Relaxed structures from a DFT study of S on O's site in ZrO2 (P21/c)

They can include metastable forms and reference structures, such as a clean host or a free molecule. Learned potentials proposed many of the starting structures, and made any amorphous part.

A periodic cell (O95SZr48, charge +1, net moment 1 μB), relaxed in HSE06:
144
Lattice="-4.2917 -10.4497 -5.2508 4.2917 -10.4497 5.2508 -11.1685 5.2249 5.2802" pbc="T T T"
Zr -3.366 -10.211 -3.719
O -4.95 -9.131 -2.759
O -4.497 -11.816 -2.496
O -4.537 -6.616 -2.518
O -2.63 -14.787 -1.828
O -7.774 -9.577 -1.846
O -2.632 -9.579 -1.82
O -2.816 -4.565 -1.733
Zr -6.054 -10.668 -1.536
Zr -6.113 -5.513 -1.528
Zr -3.814 -13.288 -1.08
Zr -8.983 -8.078 -1.089
Zr -3.823 -8.07 -1.092
O -2.089 -17.401 -0.807
O -7.243 -12.166 -0.815
O -2.1 -12.173 -0.791
O -7.273 -6.977 -0.778
O -2.069 -7.02 -0.809
O -12.429 -6.922 -0.767
O -0.167 -19.543 -0.118
O -5.383 -14.419 -0.12
O -0.235 -14.388 -0.114
O -10.546 -9.173 -0.099
O -5.387 -9.197 -0.123
O -0.225 -9.181 -0.107
O -10.538 -3.952 -0.098
O -5.484 -4.034 -0.074
O -0.256 -3.952 -0.118
O -4.925 -11.723 0.128
O -10.088 -6.497 0.148
O -4.926 -6.522 0.125
O -3.077 -3.435 0.729
O -3.068 -13.952 0.809
O -8.203 -8.743 0.802
O -3.064 -8.722 0.816
O -13.329 -3.486 0.835
O -8.233 -3.494 0.834
Zr -1.341 -18.063 1.098
Zr -6.489 -12.829 1.106
Zr -1.358 -12.834 1.087
Zr -11.654 -7.613 1.125
Zr -6.495 -7.619 1.119
Zr -1.342 -7.622 1.106
Zr -11.61 -2.387 1.144
Zr -6.528 -2.396 1.146
Zr -1.306 -2.448 1.163
Zr -4.267 -15.456 1.537
Zr 0.902 -15.478 1.542
Zr -4.254 -10.23 1.53
Zr 0.889 -10.203 1.521
Zr -4.242 -5.006 1.531
Zr 0.92 -5.014 1.522
Zr -4.242 0.204 1.521
Zr -9.396 -10.22 1.554
Zr -9.403 -5.014 1.556
O -2.505 -0.899 1.735
O -2.563 -16.584 1.83
O -2.546 -11.327 1.827
O -2.519 -6.093 1.808
O -7.686 -11.345 1.855
O -12.845 -6.117 1.863
O -7.689 -6.125 1.857
O -7.685 -0.887 1.858
O -0.746 -14.359 2.506
O -5.819 -14.32 2.515
O -10.968 -9.097 2.532
O -5.816 -9.095 2.519
O -0.642 -9.105 2.522
O -10.964 -3.89 2.541
O -5.808 -3.876 2.525
O -0.664 -3.881 2.508
O -5.811 1.337 2.516
O -0.258 -11.817 2.746
O -5.362 -17.026 2.77
O -10.502 -11.766 2.772
O -5.353 -11.784 2.763
O -10.515 -6.57 2.781
O -5.346 -6.553 2.752
O -0.204 -6.567 2.755
O -10.516 -1.354 2.782
O -5.353 -1.337 2.752
O -8.626 -14.755 3.433
O -3.512 -14.809 3.443
O -3.497 -9.561 3.438
O -8.633 -9.55 3.448
O -3.466 -4.318 3.395
O -8.622 0.92 3.45
S 2.474 -12.618 3.533
O 1.693 -9.6 3.467
O -8.64 -4.338 3.462
Zr -6.924 -15.89 3.749
Zr -1.8 -10.667 3.732
Zr -6.9 -10.646 3.741
Zr -1.77 -5.458 3.736
Zr -6.918 -0.205 3.742
Zr -12.069 -10.652 3.758
Zr -12.072 -5.446 3.758
Zr -6.925 -5.45 3.755
Zr -12.12 -0.246 3.762
Zr 0.204 -13.383 4.128
Zr -4.684 -13.287 4.164
Zr -9.753 -13.208 4.183
Zr -9.824 -8.056 4.19
Zr 0.485 -8.06 4.168
Zr -4.681 -8.043 4.167
Zr -9.832 -2.83 4.18
Zr -4.671 -2.827 4.15
Zr -9.841 2.409 4.157
O -2.953 -12.196 4.465
O -8.081 -12.136 4.5
O -8.108 -6.96 4.496
O -2.958 -6.946 4.456
O -8.115 -1.713 4.47
O -1.083 -9.206 5.142
O -6.235 -3.949 5.142
O -6.247 -9.163 5.155
O -0.637 -11.768 5.364
O -10.933 -11.693 5.402
O -5.766 -11.707 5.396
O -10.936 -6.478 5.416
O -5.774 -6.494 5.377
O -0.632 -6.512 5.382
O -10.951 -1.259 5.403
O -5.781 -1.255 5.382
O -11.045 4.014 5.397
O -3.892 -3.496 6.029
O -9.077 -8.729 6.109
O -3.908 -8.724 6.057
O 1.24 -8.728 6.051
O -9.088 -3.457 6.101
O -9.105 1.749 6.067
Zr -7.348 -2.355 6.345
Zr -7.347 -7.634 6.402
Zr -2.192 -7.624 6.366
Zr -5.099 -10.22 6.795
Zr -5.062 -5.008 6.759
O -8.451 -5.938 6.998
O -8.533 -11.325 7.103
O -3.358 -6.096 7.078
O -8.529 -0.861 7.094
O -6.625 -9.133 7.771
O -6.623 -3.821 7.756
O -6.11 -6.501 7.994
Zr -7.601 -5.202 8.945

A periodic cell (O95SZr48, charge +2), relaxed in HSE06:
144
Lattice="-4.2917 -10.4497 -5.2508 4.2917 -10.4497 5.2508 -11.1685 5.2249 5.2802" pbc="T T T"
Zr -3.374 -10.223 -3.705
O -4.95 -9.09 -2.749
O -4.498 -11.784 -2.501
O -4.498 -6.549 -2.501
O -7.757 -9.528 -1.852
O -2.639 -14.801 -1.819
O -2.636 -9.561 -1.82
O -2.619 -4.343 -1.823
Zr -6.053 -10.658 -1.526
Zr -6.067 -5.44 -1.518
Zr -3.833 -13.284 -1.103
Zr -8.964 -8.056 -1.086
Zr -3.836 -8.051 -1.094
O -2.097 -17.445 -0.825
O -2.121 -12.197 -0.808
O -7.242 -12.133 -0.753
O -12.434 -6.935 -0.766
O -7.277 -6.911 -0.756
O -2.125 -6.935 -0.797
O -0.216 -19.626 -0.114
O -5.394 -14.416 -0.109
O -0.235 -14.43 -0.114
O -10.533 -9.162 -0.095
O -5.39 -9.178 -0.119
O -0.298 -9.166 -0.123
O -10.547 -3.958 -0.101
O -5.373 -3.954 -0.122
O -0.228 -3.943 -0.13
O -4.915 -11.72 0.134
O -10.094 -6.49 0.144
O -4.933 -6.489 0.121
O -3.073 -13.97 0.797
O -8.196 -8.749 0.797
O -3.077 -8.706 0.81
O -8.186 -3.553 0.786
O -13.357 -3.5 0.822
O -3.046 -3.478 0.771
Zr -1.347 -18.059 1.109
Zr -1.394 -12.858 1.111
Zr -6.478 -12.84 1.123
Zr -11.646 -7.618 1.116
Zr -6.494 -7.609 1.115
Zr -1.383 -7.561 1.094
Zr -11.636 -2.408 1.133
Zr -6.476 -2.415 1.093
Zr -1.331 -2.39 1.092
Zr -4.262 -15.469 1.535
Zr -9.395 -10.22 1.544
Zr -4.253 -10.222 1.526
Zr 0.627 -10.157 1.491
Zr -4.229 -4.992 1.506
Zr 0.897 -5.002 1.529
Zr -4.242 0.213 1.53
Zr 0.913 -15.466 1.551
Zr -9.397 -5.011 1.554
O -2.549 -16.592 1.837
O -2.529 -11.33 1.835
O -2.529 -6.078 1.828
O -2.527 -0.9 1.822
O -7.701 -11.349 1.874
O -7.709 -6.167 1.927
O -12.839 -6.118 1.858
O -7.657 -0.933 1.867
O -5.824 -14.344 2.525
O -0.653 -14.314 2.508
O -10.984 -9.132 2.537
O -5.814 -9.098 2.519
O -0.75 -9.047 2.537
O -10.962 -3.912 2.538
O -5.808 -3.892 2.503
O -0.665 -3.867 2.499
O -5.809 1.333 2.518
O -0.206 -11.754 2.733
O -0.201 -6.555 2.749
O -5.328 -6.549 2.734
O -5.381 -17.02 2.759
O -10.519 -11.819 2.773
O -5.362 -11.801 2.759
O -10.518 -6.607 2.791
O -10.501 -1.374 2.774
O -5.333 -1.35 2.758
O 1.672 -9.675 3.29
O -8.684 -14.803 3.424
O -3.478 -14.774 3.406
O -3.498 -9.58 3.436
O -8.6 -4.279 3.414
O -3.474 -4.314 3.413
O -8.625 -9.497 3.466
O -8.605 0.879 3.451
Zr -6.94 -15.899 3.74
Zr -12.107 -10.699 3.746
Zr -6.919 -10.693 3.725
Zr -12.109 -5.462 3.737
Zr -1.76 -5.438 3.738
Zr -6.83 -5.333 3.696
Zr -1.808 -10.683 3.764
Zr -12.078 -0.237 3.76
Zr -6.887 -0.223 3.763
Zr 0.489 -13.269 4.137
Zr 0.477 -8.078 4.146
Zr -4.644 -8.04 4.136
Zr -9.81 -13.267 4.176
Zr -4.688 -13.31 4.164
Zr -9.952 -8.13 4.169
Zr -9.824 -2.816 4.187
Zr -4.623 -2.801 4.165
Zr -9.816 2.367 4.193
O 2.224 -12.165 4.359
O -8.117 -12.166 4.482
O -2.981 -12.175 4.48
O -2.942 -6.953 4.454
O -8.106 -1.725 4.484
O -8.213 -6.889 4.585
O -6.231 -9.205 5.142
O -1.086 -9.196 5.144
O -6.156 -3.89 5.125
O -5.737 -6.553 5.344
O -10.953 -11.727 5.408
O -5.781 -11.735 5.392
O -0.636 -11.733 5.371
O -11.022 -6.499 5.4
O -0.618 -6.524 5.376
O -10.968 -1.247 5.39
O -5.783 -1.237 5.4
O -10.935 3.975 5.414
S -8.332 -5.713 5.777
O 1.274 -8.784 5.983
O -3.916 -8.753 6.054
O -9.065 -8.663 6.132
O -3.883 -3.521 6.072
O -9.075 1.727 6.071
O -9.196 -3.362 6.155
Zr -7.185 -7.863 6.375
Zr -2.204 -7.63 6.367
Zr -7.379 -2.372 6.376
Zr -5.03 -10.304 6.806
Zr -5.11 -5.003 6.76
O -8.534 -11.334 7.103
O -3.433 -6.149 7.103
O -8.532 -0.851 7.097
O -6.733 -3.933 7.748
O -6.612 -9.195 7.799
O -6.397 -6.621 8
Zr -7.735 -5.377 9.101

A periodic cell (O95SZr48, charge +4), relaxed in HSE06:
144
Lattice="-4.2917 -10.4497 -5.2508 4.2917 -10.4497 5.2508 -11.1685 5.2249 5.2802" pbc="T T T"
Zr -3.368 -10.227 -3.697
O -4.942 -9.092 -2.746
O -4.486 -11.782 -2.505
O -4.49 -6.544 -2.495
O -2.599 -14.762 -1.858
O -7.738 -9.506 -1.875
O -2.604 -9.521 -1.836
Zr -6.06 -10.676 -1.531
Zr -6.104 -5.446 -1.49
Zr -3.804 -13.275 -1.103
Zr -8.974 -8.068 -1.077
Zr -3.823 -8.05 -1.083
O -2.118 -17.43 -0.809
O -2.071 -12.176 -0.764
O -12.44 -6.913 -0.761
O -2.149 -6.791 -0.778
O -7.271 -12.121 -0.749
O -7.303 -6.896 -0.734
O -0.199 -3.972 -0.153
O -0.206 -19.631 -0.094
O -5.357 -14.4 -0.114
O -0.127 -14.435 -0.103
O -10.535 -9.176 -0.085
O -5.374 -9.177 -0.137
O -0.28 -9.155 -0.12
O -10.549 -3.941 -0.105
O -5.433 -3.945 -0.083
O -4.916 -11.724 0.113
O -4.946 -6.484 0.124
O -10.1 -6.496 0.153
O -3.04 -3.544 0.695
O -3.008 -14.002 0.775
O -8.19 -8.777 0.786
O -3.043 -8.71 0.765
O -8.203 -3.561 0.791
O -13.349 -3.502 0.814
Zr -1.417 -18.115 1.111
Zr -6.477 -12.823 1.114
Zr -1.376 -12.845 1.14
Zr -11.65 -7.621 1.123
Zr -6.507 -7.623 1.117
Zr -1.387 -7.53 1.089
Zr -11.638 -2.404 1.117
Zr -1.339 -2.407 1.091
Zr -6.534 -2.433 1.165
Zr 0.786 -15.673 1.496
Zr -4.25 -15.456 1.531
Zr -4.258 -10.223 1.487
Zr 0.682 -10.122 1.503
Zr -9.402 -5.019 1.549
Zr -4.259 -4.995 1.539
Zr 0.917 -5.002 1.524
Zr -9.404 -10.222 1.563
Zr -4.264 0.21 1.565
O -2.576 -11.361 1.834
O -2.548 -0.942 1.83
O -2.539 -16.604 1.864
O -7.711 -11.355 1.897
O -12.843 -6.129 1.886
O -2.565 -6.105 1.867
O -7.681 -0.942 1.909
O -7.751 -6.224 1.969
O -5.807 -14.336 2.514
O -10.961 -9.099 2.543
O -5.802 -9.107 2.485
O -0.698 -9.03 2.504
O -10.953 -3.906 2.533
O -5.826 -3.9 2.545
O -0.649 -3.865 2.486
O -5.814 1.334 2.531
O -0.567 -14.347 2.562
O -5.356 -11.788 2.748
O -5.358 -6.553 2.742
O -0.208 -6.536 2.74
O -5.357 -17.015 2.764
O -10.515 -11.786 2.794
O -0.334 -11.695 2.804
O -10.515 -6.576 2.813
O -10.489 -1.382 2.763
O -5.354 -1.347 2.794
O 1.961 -14.444 3.276
O 1.709 -9.675 3.269
O -8.625 -14.758 3.428
O -3.459 -14.74 3.398
O -3.473 -9.522 3.362
O -8.598 -4.316 3.409
O -3.459 -4.28 3.399
O -8.603 0.887 3.448
O -8.6 -9.452 3.5
Zr -6.911 -15.898 3.746
Zr -12.097 -10.68 3.733
Zr -6.907 -10.674 3.716
Zr -1.754 -5.415 3.734
Zr -1.86 -10.657 3.774
Zr -12.103 -5.44 3.75
Zr -6.913 -5.43 3.754
Zr -11.925 -0.285 3.755
Zr -6.908 -0.233 3.795
Zr 0.459 -8.055 4.144
Zr -4.583 -8.023 4.08
Zr -9.79 -13.267 4.172
Zr -4.693 -13.289 4.158
Zr -9.857 -8.011 4.155
Zr -9.794 -2.883 4.18
Zr -4.662 -2.822 4.18
Zr -9.792 2.378 4.177
Zr 0.307 -13.157 4.253
O 2.17 -12.132 4.386
O -8.141 -12.114 4.516
O -3.006 -12.142 4.522
O -2.915 -6.93 4.466
O -8.129 -1.735 4.519
O -8.157 -6.809 4.794
O -6.165 -9.165 5.087
O -1.086 -9.195 5.141
O -6.231 -3.955 5.176
O -5.644 -6.472 5.337
O -10.999 -11.776 5.402
O -5.794 -11.712 5.386
O -0.672 -11.746 5.428
O -0.595 -6.522 5.378
O -10.919 -1.29 5.389
O -5.803 -1.268 5.431
O -10.951 3.955 5.398
O -10.912 -6.502 5.485
O 1.267 -8.825 5.96
O -3.89 -8.742 6.03
O -9.048 -3.654 6.041
O -9.055 1.709 6.042
O -3.882 -3.503 6.054
O -9.007 -8.76 6.203
Zr -6.978 -7.705 6.243
Zr -2.185 -7.615 6.376
Zr -7.361 -2.408 6.385
Zr -5.01 -10.273 6.779
Zr -5.061 -4.957 6.799
O -3.411 -6.142 7.119
O -8.565 -0.928 7.122
O -8.585 -11.334 7.155
S -9.088 -7.943 7.61
O -6.564 -9.151 7.737
O -6.691 -3.889 7.809
O -6.363 -6.51 7.933
Zr -7.705 -5.341 9.12

A periodic cell (O95SZr48, charge +5, net moment 1 μB), relaxed in HSE06:
144
Lattice="-4.2917 -10.4497 -5.2508 4.2917 -10.4497 5.2508 -11.1685 5.2249 5.2802" pbc="T T T"
Zr -3.351 -10.209 -3.697
O -4.941 -9.101 -2.759
O -4.491 -11.802 -2.507
O -4.481 -6.547 -2.523
O -7.744 -9.534 -1.886
O -2.614 -14.782 -1.849
O -2.604 -9.522 -1.84
Zr -6.051 -10.669 -1.54
Zr -6.126 -5.506 -1.53
Zr -3.797 -13.28 -1.082
Zr -8.989 -8.077 -1.086
Zr -3.823 -8.04 -1.099
O -2.092 -17.447 -0.824
O -2.084 -12.177 -0.765
O -7.255 -12.134 -0.781
O -12.478 -6.894 -0.752
O -7.304 -6.938 -0.759
O -2.146 -6.798 -0.764
O -0.252 -3.956 -0.153
O -0.149 -19.557 -0.091
O -5.362 -14.416 -0.111
O -0.189 -14.404 -0.109
O -10.553 -9.172 -0.084
O -5.367 -9.188 -0.149
O -0.276 -9.148 -0.115
O -10.556 -3.946 -0.107
O -5.531 -4.004 -0.047
O -4.911 -11.727 0.113
O -10.115 -6.507 0.145
O -4.945 -6.498 0.107
O -3.077 -3.509 0.65
O -3.028 -13.987 0.797
O -8.185 -8.786 0.76
O -3.044 -8.706 0.773
O -13.318 -3.493 0.815
O -8.244 -3.531 0.813
Zr -1.373 -18.082 1.104
Zr -1.368 -12.856 1.12
Zr -6.477 -12.829 1.103
Zr -11.653 -7.622 1.136
Zr -6.507 -7.633 1.103
Zr -1.385 -7.547 1.095
Zr -11.618 -2.396 1.131
Zr -1.3 -2.454 1.165
Zr -6.594 -2.421 1.207
Zr 0.853 -15.567 1.448
Zr -4.268 -15.459 1.536
Zr -4.242 -10.228 1.483
Zr 0.697 -10.133 1.482
Zr 0.926 -5.02 1.532
Zr -9.397 -10.214 1.558
Zr -9.416 -5.035 1.552
Zr -4.265 -5.024 1.562
Zr -4.252 0.216 1.559
O -2.533 -0.954 1.746
O -2.561 -16.616 1.845
O -2.519 -11.33 1.829
O -7.707 -11.372 1.888
O -7.736 -6.21 1.936
O -12.858 -6.137 1.889
O -2.556 -6.098 1.86
O -7.701 -0.909 1.903
O -5.825 -14.334 2.514
O -10.966 -9.107 2.545
O -5.784 -9.104 2.48
O -0.671 -9.058 2.518
O -10.953 -3.903 2.542
O -0.655 -3.874 2.501
O -5.819 1.335 2.532
O -0.61 -14.367 2.575
O -5.822 -3.89 2.551
O -5.341 -11.791 2.74
O -5.345 -6.549 2.728
O -0.21 -6.547 2.743
O -5.377 -17.016 2.76
O -10.505 -11.777 2.775
O -0.251 -11.783 2.802
O -10.52 -6.577 2.806
O -10.476 -1.38 2.775
O -5.372 -1.338 2.791
O 1.845 -14.432 3.281
O 1.731 -9.734 3.292
O -8.651 -14.766 3.417
O -3.483 -14.775 3.408
O -3.469 -9.546 3.384
O -8.577 -9.448 3.435
O -8.595 -4.312 3.403
O -3.453 -4.28 3.383
O -8.63 0.905 3.45
Zr -6.926 -15.892 3.748
Zr -12.084 -10.671 3.728
Zr -6.89 -10.668 3.693
Zr -6.911 -5.425 3.74
Zr -1.758 -5.429 3.742
Zr -1.845 -10.66 3.757
Zr -12.094 -5.45 3.751
Zr -11.923 -0.313 3.767
Zr -6.913 -0.216 3.791
O 2.256 -12.282 4.091
Zr -4.59 -8.025 4.087
Zr -4.693 -13.296 4.154
Zr -9.738 -13.213 4.171
Zr -9.834 -8.042 4.192
Zr 0.465 -8.046 4.169
Zr -9.79 -2.891 4.179
Zr -4.662 -2.815 4.171
Zr -9.805 2.387 4.181
Zr 0.081 -13.265 4.321
O -2.962 -12.187 4.495
O -8.115 -12.087 4.529
O -2.923 -6.934 4.465
O -8.127 -1.73 4.508
O -8.189 -6.774 4.746
O -6.179 -9.164 5.088
O -1.074 -9.211 5.146
O -6.232 -3.958 5.172
O -5.687 -6.5 5.316
O -0.69 -11.763 5.437
O -10.963 -11.718 5.382
O -5.774 -11.703 5.385
O -0.597 -6.538 5.374
O -10.914 -1.289 5.392
O -5.796 -1.264 5.412
O -11.057 3.986 5.377
O -10.932 -6.48 5.468
O 1.289 -8.815 5.965
O -3.896 -8.745 6.027
O -3.883 -3.515 6.037
O -9.095 1.726 6.045
O -9.015 -8.79 6.101
O -9.039 -3.654 6.052
Zr -7.091 -7.741 6.182
Zr -2.194 -7.624 6.378
Zr -7.348 -2.386 6.36
Zr -5.038 -10.25 6.781
Zr -5.063 -4.977 6.768
O -3.43 -6.155 7.113
O -8.558 -0.918 7.107
O -8.566 -11.331 7.188
O -6.617 -9.137 7.754
O -6.677 -3.855 7.799
O -6.457 -6.494 7.883
S -8.915 -7.825 8.02
Zr -7.626 -5.177 9.071

A periodic cell (O95SZr48, charge +6), relaxed in HSE06:
144
Lattice="-4.2917 -10.4497 -5.2508 4.2917 -10.4497 5.2508 -11.1685 5.2249 5.2802" pbc="T T T"
Zr -3.4 -10.222 -3.733
O -4.989 -9.082 -2.723
O -4.465 -11.808 -2.541
O -4.53 -6.538 -2.544
Zr -8.132 -7.802 -2.323
O -2.442 -14.568 -2.045
O -7.769 -9.68 -1.758
O -2.674 -9.59 -1.807
O -2.654 -4.364 -1.835
Zr -6.044 -10.684 -1.525
Zr -6.012 -5.362 -1.501
Zr -3.89 -13.26 -1.106
O -1.963 -12.286 -1.137
Zr -3.843 -8.057 -1.09
O -7.236 -12.21 -0.787
O -2.119 -6.981 -0.814
O -7.175 -6.948 -0.771
O -2.158 -17.334 -0.691
S -9.55 -8.025 -0.164
O -0.254 -19.623 -0.101
O -5.389 -14.391 -0.098
O -0.215 -14.422 -0.095
O -5.434 -9.174 -0.089
O -0.209 -9.128 -0.097
O -10.487 -4.06 -0.064
O -0.274 -3.997 -0.146
O -5.379 -3.95 -0.1
O -10.597 -9.111 -0.025
O -4.889 -11.737 0.084
O -4.907 -6.478 0.145
O -10.26 -6.716 0.158
O -2.974 -14.005 0.656
O -3.076 -8.725 0.784
O -8.209 -3.531 0.815
O -3.041 -3.494 0.802
O -13.397 -3.445 0.846
O -8.618 -8.423 0.981
Zr -1.222 -18.081 1.065
Zr -1.28 -12.854 1.091
Zr -6.519 -12.807 1.082
Zr -6.41 -7.551 1.141
Zr -1.367 -7.63 1.104
Zr -11.65 -2.389 1.116
Zr -6.511 -2.432 1.115
Zr -1.334 -2.402 1.09
Zr -4.241 -15.371 1.462
Zr 0.923 -15.439 1.521
Zr -4.247 -10.232 1.518
Zr 0.878 -5.078 1.491
Zr -4.217 -4.976 1.549
Zr -4.278 0.045 1.476
Zr 0.911 -10.215 1.551
Zr -9.405 -5.004 1.643
O -2.524 -11.367 1.737
Zr -9.453 -10.396 1.695
O -12.818 -5.982 1.717
O -7.661 -11.246 1.787
O -7.706 -6.117 1.845
O -2.521 -6.112 1.85
O -2.496 -0.89 1.804
O -7.701 -0.903 1.88
O -2.667 -16.736 1.963
Zr -12.409 -7.856 2.222
O -5.691 1.381 2.398
O -5.844 -14.32 2.516
O -0.681 -14.321 2.504
O -5.852 -9.084 2.508
O -0.662 -9.092 2.498
O -5.808 -3.882 2.533
O -0.608 -3.905 2.532
O -10.977 -3.857 2.561
O -5.343 -16.893 2.655
O -5.363 -11.801 2.73
O -10.945 -9.202 2.651
O -5.363 -6.558 2.74
O -5.361 -1.35 2.741
O -10.502 -11.829 2.785
O -0.2 -11.79 2.753
O -0.175 -6.555 2.75
O -10.508 -1.33 2.763
O -10.61 -6.59 2.871
O -3.467 -14.736 3.354
O -3.491 -9.563 3.374
O -8.638 -4.31 3.431
O -3.48 -4.323 3.446
O -8.561 1.063 3.386
O -8.641 -14.933 3.543
O -8.623 -9.599 3.488
O 1.665 -9.528 3.494
Zr -6.811 -15.718 3.617
Zr -1.775 -10.672 3.687
Zr -1.789 -5.456 3.729
Zr -6.902 -5.424 3.749
Zr -12.131 -0.273 3.729
Zr -6.937 -0.215 3.67
Zr -12.06 -10.736 3.801
Zr -6.885 -10.664 3.754
Zr -12.047 -5.276 3.795
Zr 0.494 -13.273 4.148
Zr -4.692 -8.079 4.143
Zr -10.016 2.301 4.122
Zr -9.781 -13.326 4.194
Zr -4.638 -13.249 4.192
Zr -9.774 -8.047 4.222
Zr 0.43 -8.041 4.158
Zr -9.819 -2.781 4.187
Zr -4.678 -2.843 4.181
O -8.055 -12.254 4.403
O 2.213 -12.189 4.447
O -2.979 -12.153 4.478
O -8.103 -6.924 4.485
O -3.003 -6.928 4.482
O -8.13 -1.642 4.491
O -1.048 -9.233 5.079
O -6.248 -9.185 5.158
O -6.244 -3.943 5.157
O -0.654 -11.782 5.353
O -10.905 -11.733 5.369
O -5.781 -11.733 5.386
O -5.776 -6.487 5.387
O -0.656 -6.492 5.365
O -10.983 -6.447 5.442
O -10.958 -1.279 5.388
O -5.804 -1.224 5.388
O -10.905 3.935 5.362
O -3.896 -8.809 5.979
O -9.119 1.766 5.961
O -9.076 -8.679 6.109
O -9.05 -3.497 6.064
O -3.913 -3.527 6.127
O 1.14 -8.634 6.295
Zr -2.273 -7.651 6.318
Zr -7.356 -7.595 6.372
Zr -7.365 -2.419 6.359
Zr -5.126 -10.233 6.783
Zr -5.128 -5.049 6.811
O -8.537 -11.334 7.061
O -8.533 -6.078 7.119
O -8.553 -0.915 7.157
O -3.485 -6.29 7.286
O -6.702 -9.137 7.784
O -6.626 -3.901 7.796
O -6.223 -6.61 8.022
Zr -7.798 -5.441 9.002

A periodic cell (O95SZr48, charge -1, net moment 1 μB), relaxed in HSE06:
144
Lattice="-4.2917 -10.4497 -5.2508 4.2917 -10.4497 5.2508 -11.1685 5.2249 5.2802" pbc="T T T"
Zr -3.367 -10.222 -3.725
O -4.955 -9.136 -2.761
O -4.498 -11.815 -2.498
O -4.511 -6.624 -2.528
O -2.628 -14.785 -1.827
O -7.772 -9.575 -1.842
O -2.633 -9.59 -1.816
O -2.77 -4.6 -1.786
Zr -6.053 -10.678 -1.538
Zr -6.05 -5.464 -1.516
Zr -3.818 -13.291 -1.09
Zr -8.958 -8.066 -1.091
Zr -3.819 -8.073 -1.095
O -2.092 -17.394 -0.807
O -7.245 -12.173 -0.811
O -2.097 -12.176 -0.798
O -7.249 -6.979 -0.774
O -2.058 -7.039 -0.816
O -12.417 -6.938 -0.781
O -0.181 -19.565 -0.131
O -5.388 -14.415 -0.118
O -0.224 -14.398 -0.133
O -10.533 -9.17 -0.109
O -5.388 -9.203 -0.122
O -0.219 -9.208 -0.111
O -10.551 -3.959 -0.105
O -0.191 -4.034 -0.075
O -5.636 -4.021 0.024
O -4.928 -11.726 0.127
O -10.077 -6.49 0.142
O -4.902 -6.542 0.138
O -3.069 -13.954 0.801
O -8.208 -8.73 0.818
O -3.059 -8.739 0.811
O -13.339 -3.482 0.833
O -3.128 -3.514 0.797
O -8.28 -3.45 0.864
Zr -1.344 -18.06 1.101
Zr -6.487 -12.834 1.109
Zr -1.342 -12.834 1.096
Zr -11.649 -7.615 1.113
Zr -6.497 -7.609 1.114
Zr -1.337 -7.635 1.108
Zr -11.607 -2.391 1.132
Zr -6.51 -2.394 1.139
Zr -1.348 -2.448 1.123
Zr -4.248 -15.453 1.545
Zr 0.916 -15.474 1.536
Zr -9.397 -10.225 1.55
Zr -4.255 -10.231 1.535
Zr 0.938 -10.231 1.509
Zr 0.912 -5.018 1.522
Zr -4.253 0.203 1.511
Zr -9.401 -5.005 1.556
Zr -4.277 -5.027 1.555
O -2.562 -16.597 1.833
O -7.679 -11.333 1.842
O -2.569 -11.346 1.827
O -7.684 -6.1 1.85
O -2.53 -6.124 1.828
O -2.526 -0.916 1.767
O -12.822 -6.104 1.854
O -7.697 -0.859 1.855
O -0.773 -14.378 2.46
O -5.823 -14.324 2.512
O -10.96 -9.094 2.522
O -5.822 -9.103 2.521
O -0.642 -9.111 2.516
O -10.968 -3.882 2.539
O -0.673 -3.896 2.51
O -5.807 1.34 2.506
O -5.823 -3.875 2.577
O -0.271 -11.821 2.718
O -5.359 -17.028 2.767
O -10.497 -11.758 2.773
O -5.359 -11.791 2.764
O -10.506 -6.571 2.775
O -5.366 -6.57 2.766
O -0.197 -6.571 2.755
O -10.511 -1.343 2.777
O -5.357 -1.338 2.758
O -8.631 -14.772 3.441
O -3.512 -14.793 3.441
O -3.497 -9.561 3.437
O 1.706 -9.56 3.417
O -3.486 -4.346 3.438
O -8.647 -9.58 3.465
O -8.659 -4.36 3.489
O -8.641 0.923 3.459
Zr -6.925 -15.897 3.746
Zr -1.779 -10.685 3.721
Zr -6.901 -10.647 3.748
Zr -1.772 -5.457 3.733
Zr -6.933 -0.196 3.73
Zr -12.067 -10.653 3.756
Zr -12.069 -5.452 3.757
Zr -6.934 -5.448 3.771
Zr -12.12 -0.236 3.751
S 2.429 -12.555 3.894
Zr 0.206 -13.469 4.164
Zr -4.679 -13.289 4.169
Zr -9.768 -13.222 4.179
Zr -9.822 -8.054 4.18
Zr -4.688 -8.055 4.176
Zr 0.481 -8.065 4.152
Zr -9.842 -2.82 4.185
Zr -4.681 -2.831 4.159
Zr -9.879 2.418 4.185
O -8.075 -12.164 4.471
O -2.963 -12.19 4.462
O -8.083 -7.008 4.451
O -2.96 -6.955 4.46
O -8.107 -1.718 4.454
O -1.086 -9.188 5.13
O -6.248 -9.166 5.16
O -6.242 -3.947 5.158
O -10.932 -11.706 5.394
O -5.778 -11.698 5.393
O -0.661 -11.727 5.374
O -10.92 -6.497 5.396
O -5.771 -6.488 5.383
O -0.63 -6.504 5.379
O -10.947 -1.297 5.41
O -5.784 -1.252 5.383
O -10.937 4.001 5.425
O 1.245 -8.747 6.034
O -3.903 -3.483 6.049
O -9.098 -8.677 6.135
O -3.913 -8.715 6.066
O -9.114 -3.4 6.101
O -9.081 1.748 6.081
Zr -7.356 -2.356 6.347
Zr -7.385 -7.572 6.427
Zr -2.191 -7.62 6.359
Zr -5.116 -10.206 6.808
Zr -5.074 -5.004 6.764
O -8.376 -5.845 6.87
O -8.508 -11.321 7.058
O -3.358 -6.089 7.071
O -8.515 -0.848 7.089
O -6.653 -9.097 7.786
O -6.609 -3.799 7.753
O -6.119 -6.496 7.997
Zr -7.628 -5.23 8.921
